Relaxed structures from a DFT study of a free-standing (101) film of 8 cation layers cut from polar orthorhombic (Pca21) ZrO2; polar axis c, at +1.5% biaxial strain, bare

They can include metastable forms, forms that only their symmetry keeps from distorting, and reference structures, such as a clean host or a free molecule. Many lattices were held, and may come from another functional. Learned potentials proposed many of the starting structures, and made any amorphous part.

A bulk crystal (ZrO2), relaxed in r2SCAN+rVV10 with the lattice of the film's plane held:
{"group": "Pc", "cell": {"a": 5.091, "b": 5.138, "c": 5.28, "beta": 91.58}, "sites": [["O", "2a", 0.0008, 0.4662, 0.7707], ["O", "2a", 0.398, 0.0657, 0.3661], ["O", "2a", 0.5008, 0.4662, 0.7259], ["O", "2a", 0.8974, 0.066, 0.1373], ["Zr", "2a", 0.2515, 0.2633, 0.0296], ["Zr", "2a", 0.7536, 0.2674, 0.4704]]}

A film (32 O and 16 Zr atoms), relaxed in r2SCAN+rVV10:
48
Lattice="5.1382 0 0 0 7.4352 0 0 0 27.5" pbc="T T F"
O 5.125 2.208 7.003
O 2.679 5.399 7.004
O 2.462 2.314 7.21
Zr 1.191 0.604 7.458
Zr 1.311 4.067 7.469
O 0.225 6.132 7.547
O 2.878 0.227 8.64
Zr 3.804 2.216 8.755
Zr 3.76 5.792 8.796
O 0.014 3.928 9.146
O 2.598 4.017 9.083
O 0.401 1.037 9.175
O 4.829 6.409 10.515
O 2.759 2.047 10.654
O 2.363 5.808 10.838
Zr 1.455 3.796 10.898
Zr 1.195 0.29 11.003
O 0.291 2.172 11.451
O 0.314 4.612 12.422
Zr 3.845 5.859 12.364
O 2.596 0.315 12.549
O 2.76 3.791 12.626
Zr 3.824 1.973 12.719
O 0.023 0.069 12.853
O 2.818 5.88 14.192
O 4.996 2.633 14.28
Zr 1.404 3.962 14.346
Zr 1.468 0.055 14.483
O 2.533 1.87 14.562
O 0.332 5.645 14.857
O 0.057 0.562 15.933
O 2.697 4.01 15.921
Zr 3.895 5.614 16.128
Zr 3.935 2.207 16.261
O 2.532 7.232 16.34
O 5.102 3.827 16.686
O 2.457 2.089 17.8
Zr 1.194 0.106 17.856
O 4.661 6.286 17.972
O 5.005 1.744 18.257
O 2.083 5.411 18.344
Zr 1.056 3.642 18.57
O 2.212 0.185 19.565
Zr 3.501 1.796 19.704
O 4.542 4.051 19.704
Zr 3.637 5.942 19.665
O 2.056 3.07 20.212
O 4.465 0.088 20.497

A film (32 O and 16 Zr atoms), relaxed in r2SCAN+rVV10:
48
Lattice="5.1382 0 0 0 7.4352 0 0 0 27.5" pbc="T T F"
O 4.981 2.199 7.002
O 2.541 5.398 7.005
O 2.317 2.31 7.192
Zr 1.052 0.597 7.458
Zr 1.17 4.064 7.462
O 0.086 6.131 7.545
O 2.747 0.228 8.63
Zr 3.666 2.212 8.735
Zr 3.618 5.785 8.798
O 5.015 3.926 9.14
O 2.461 4.001 9.07
O 0.266 1.037 9.179
O 4.713 6.391 10.513
O 2.637 2.045 10.654
O 2.243 5.807 10.793
Zr 1.335 3.801 10.894
Zr 1.066 0.285 11.001
O 0.185 2.183 11.468
Zr 3.717 5.847 12.351
O 2.506 0.262 12.514
O 0.231 4.643 12.458
O 2.666 3.825 12.589
Zr 3.686 1.969 12.7
O 5.066 0.06 12.855
O 2.804 5.885 14.248
O 4.803 2.648 14.281
Zr 1.255 3.93 14.332
O 2.35 1.888 14.446
Zr 1.396 0.011 14.453
O 0.327 5.639 14.993
O 0.092 0.616 15.905
O 2.601 3.924 15.86
Zr 3.75 2.121 16.221
Zr 3.762 5.546 16.215
O 2.652 0.071 16.312
O 4.958 3.743 16.687
Zr 1.157 0.117 17.771
O 2.301 5.533 17.873
O 2.252 2.281 18.005
O 4.867 6.009 18.064
O 4.764 1.526 18.158
Zr 0.969 3.946 18.467
O 2.12 0.158 19.506
Zr 3.57 1.718 19.683
O 4.468 3.764 19.672
Zr 3.404 5.798 19.657
O 1.992 4.461 20.161
O 4.326 0.089 20.498

A film (32 O and 16 Zr atoms), relaxed in r2SCAN+rVV10:
48
Lattice="5.1382 0 0 0 7.4352 0 0 0 27" pbc="T T F"
O 4.892 3.092 7.02
O 2.624 6.054 7.007
O 0.172 5.923 7.223
Zr 1.436 0.219 7.45
O 2.266 2.158 7.539
Zr 1.317 4.223 7.476
O 4.746 0.637 8.311
Zr 3.995 2.495 8.749
Zr 3.963 6.042 8.74
O 2.702 4.326 9.066
O 0.141 4.238 9.214
O 2.203 7.277 9.21
O 2.687 2.172 10.562
O 4.721 6.639 10.593
O 0.133 2.035 10.722
Zr 1.44 3.896 10.889
Zr 1.379 0.353 11.041
O 2.139 5.755 11.438
O 4.705 4.217 11.928
Zr 3.968 2.214 12.379
Zr 3.983 6.044 12.495
O 2.689 0.512 12.679
O 0.111 0.354 12.809
O 2.16 3.336 12.786
O 4.73 2.763 14.212
O 2.68 5.744 14.19
O 0.12 5.586 14.319
Zr 1.414 0.056 14.505
Zr 1.399 3.886 14.619
O 2.138 1.882 15.069
O 4.707 0.344 15.558
Zr 3.949 5.744 15.957
Zr 4.01 2.203 16.11
O 2.703 4.063 16.277
O 0.118 3.927 16.437
O 2.153 6.894 16.406
O 2.712 1.859 17.785
O 4.772 6.259 17.788
O 0.134 1.772 17.934
Zr 1.395 0.057 18.258
Zr 1.427 3.603 18.251
O 2.178 5.462 18.686
Zr 3.887 1.875 19.523
O 4.832 3.941 19.457
Zr 4.006 5.88 19.548
O 2.742 0.176 19.775
O 0.055 0.045 19.993
O 2.322 3.004 19.978
